Relaxed structures from a DFT study of NbN (P63/mmc)

They can include metastable forms and reference structures, such as a clean host or a free molecule. Learned potentials proposed many of the starting structures, and made any amorphous part.

A crystal (NbN), relaxed in rev-vdW-DF2:
{"group": "P6_3/mmc", "cell": {"a": 2.974, "c": 5.558}, "sites": [["N", "2a", 0, 0, 0], ["Nb", "2c", "1/3", "2/3", 0.25]]}
